Relaxed point defects in Y2CdSe4 (Fd-3m)

Each is one defect in a periodic cell, named by the atoms that it adds and removes. Nearby atoms may have rearranged, and its site needn't be the most stable one. Unless it was free, the lattice is the bulk crystal's, which may come from another functional.

One Se vacancy (Cd8Se31Y16), relaxed in r2SCAN:
55
Lattice="0 11.7324 0 -11.7324 0 0 0 0 11.7324" pbc="T T T"
Y -11.697 0.035 0.03
Y -2.903 8.828 0.019
Se -8.831 0.144 0.141
Se -11.588 2.901 0.14
Y -5.838 5.895 0.074
Se -2.973 5.972 0.112
Se -5.758 8.759 0.113
Cd -4.443 1.449 1.456
Cd -10.281 7.293 1.458
Se -11.592 0.139 2.895
Se -5.802 5.926 2.889
Se -2.964 8.772 2.882
Se -2.902 3.028 3.015
Y -0.142 2.958 2.958
Se -0.072 5.776 3.023
Y -2.994 5.915 2.979
Y -5.823 8.736 2.98
Se -8.704 8.835 3.014
Y -8.773 11.585 2.959
Se -5.955 11.66 3.023
Cd -8.199 3.536 3.517
Cd -1.427 10.304 4.455
Se -0.075 3.022 5.774
Se -2.805 5.826 5.828
Se -5.905 8.929 5.83
Se -8.711 11.658 5.776
Y -5.837 0.075 5.894
Se -5.804 2.888 5.924
Y -2.996 2.978 5.912
Y -11.657 5.896 5.893
Se -8.844 5.926 5.926
Y -8.753 8.735 5.906
Se -2.973 0.111 5.968
Se -11.621 8.76 5.969
Cd -10.281 1.453 7.296
Cd -4.397 7.335 7.347
Y -5.824 2.977 8.733
Y -8.755 5.907 8.734
Y -2.909 0.016 8.823
Se -5.764 0.11 8.761
Se -2.967 2.882 8.768
Se -8.714 3.017 8.833
Se -11.621 5.969 8.761
Y -11.717 8.823 8.824
Se -8.85 8.765 8.765
Se -5.908 5.824 8.927
Se -2.835 8.898 8.898
Se -0.042 11.69 8.913
Cd -1.431 4.45 10.3
Cd -7.282 10.3 10.3
Y -8.766 2.967 11.595
Se -5.95 3.023 11.657
Se -8.711 5.783 11.658
Se -0.035 8.92 11.691
Se -2.813 11.697 11.69

One Se vacancy (Cd16Se63Y32, charge +2), relaxed in r2SCAN:
111
Lattice="-11.7324 0 11.7324 0 11.7324 11.7324 -11.7324 11.7324 0" pbc="T T T"
Y -0.357 2.899 2.901
Se -5.789 5.945 2.854
Y -8.832 11.377 2.903
Se -11.612 11.852 2.869
Se -3.047 3.029 3.033
Se -8.701 8.686 3.033
Cd -7.342 4.387 4.392
Cd -13.198 10.263 4.417
Se -8.755 11.672 5.703
Se -11.793 14.712 5.701
Se -2.859 5.791 5.792
Y -0.027 5.845 5.848
Se -5.942 8.873 5.791
Y -5.888 11.705 5.847
Se -5.788 2.852 5.948
Y -11.745 5.876 5.879
Se -8.881 5.944 5.946
Se -11.646 8.73 5.945
Y -8.793 8.786 5.922
Y -17.589 11.721 5.879
Se -14.735 11.819 5.944
Y -14.679 14.672 5.921
Cd -4.39 7.346 7.345
Cd -10.276 13.193 7.33
Se -8.701 3.03 8.69
Se -11.647 5.943 8.733
Se -17.522 11.819 8.733
Se -5.799 11.809 8.702
Se -14.718 14.59 8.749
Se -11.657 17.666 8.702
Y -8.793 5.919 8.789
Se -8.876 8.748 8.75
Y -11.734 8.801 8.802
Y -0.002 8.79 8.792
Y -14.664 11.731 8.802
Y -2.941 11.73 8.793
Y -17.546 14.671 8.789
Y -5.86 14.66 8.824
Y -8.805 17.603 8.824
Se -5.942 5.79 8.877
Se -14.58 8.884 8.887
Se -2.854 8.877 8.88
Se -11.81 11.654 8.873
Se -8.724 14.739 8.853
Cd -13.197 4.413 10.269
Cd -19.05 10.263 10.268
Cd -7.309 10.283 10.288
Cd -13.178 16.151 10.288
Y -8.832 2.9 11.379
Se -8.753 5.7 11.675
Y -5.886 5.846 11.708
Y -17.589 5.877 11.723
Y -14.665 8.8 11.732
Y -2.941 8.791 11.733
Se -11.811 8.87 11.655
Se -14.595 11.654 11.657
Y -11.735 11.73 11.732
Se -2.849 11.658 11.661
Y -0.005 11.728 11.728
Se -17.764 14.713 11.674
Y -8.814 14.651 11.723
Se -5.957 14.755 11.655
Se -8.711 17.508 11.656
Se -11.808 20.615 11.658
Se -14.734 5.942 11.82
Se -17.522 8.731 11.821
Se -5.799 8.701 11.812
Se -8.879 11.802 11.804
Se -11.663 14.586 11.806
Se -14.763 17.666 11.81
Se -11.612 2.868 11.855
Se -20.596 11.853 11.855
Cd -4.476 13.144 13.144
Cd -10.323 18.994 13.145
Cd -10.276 7.331 13.192
Cd -16.136 13.193 13.192
Se -14.717 8.748 14.59
Se -11.664 11.802 14.587
Se -8.883 14.583 14.585
Se -17.508 17.693 14.555
Se -14.729 20.469 14.59
Se -11.792 5.698 14.714
Y -14.679 5.919 14.673
Y -17.545 8.787 14.673
Y -5.861 8.823 14.662
Se -8.724 8.851 14.743
Se -17.765 11.672 14.713
Y -8.814 11.721 14.655
Se -14.614 14.74 14.743
Y -11.744 14.652 14.655
Y -14.643 17.604 14.662
Se -5.956 11.653 14.757
Se -11.812 17.508 14.757
Cd -13.179 10.283 16.158
Cd -18.504 16.692 16.695
Se -8.711 11.654 17.512
Se -11.812 14.754 17.51
Se -14.616 17.52 17.522
Se -17.678 20.582 17.521
Y -8.805 8.823 17.606
Y -14.644 14.66 17.608
Se -11.656 8.7 17.668
Se -14.765 11.809 17.668
Se -17.508 14.551 17.694
Se -20.644 17.691 17.691
Cd -10.323 13.146 18.993
Cd -16.11 19.091 19.09
Se -14.728 14.588 20.472
Se -20.61 20.468 20.471
Se -11.806 11.657 20.617
Se -17.678 17.519 20.584
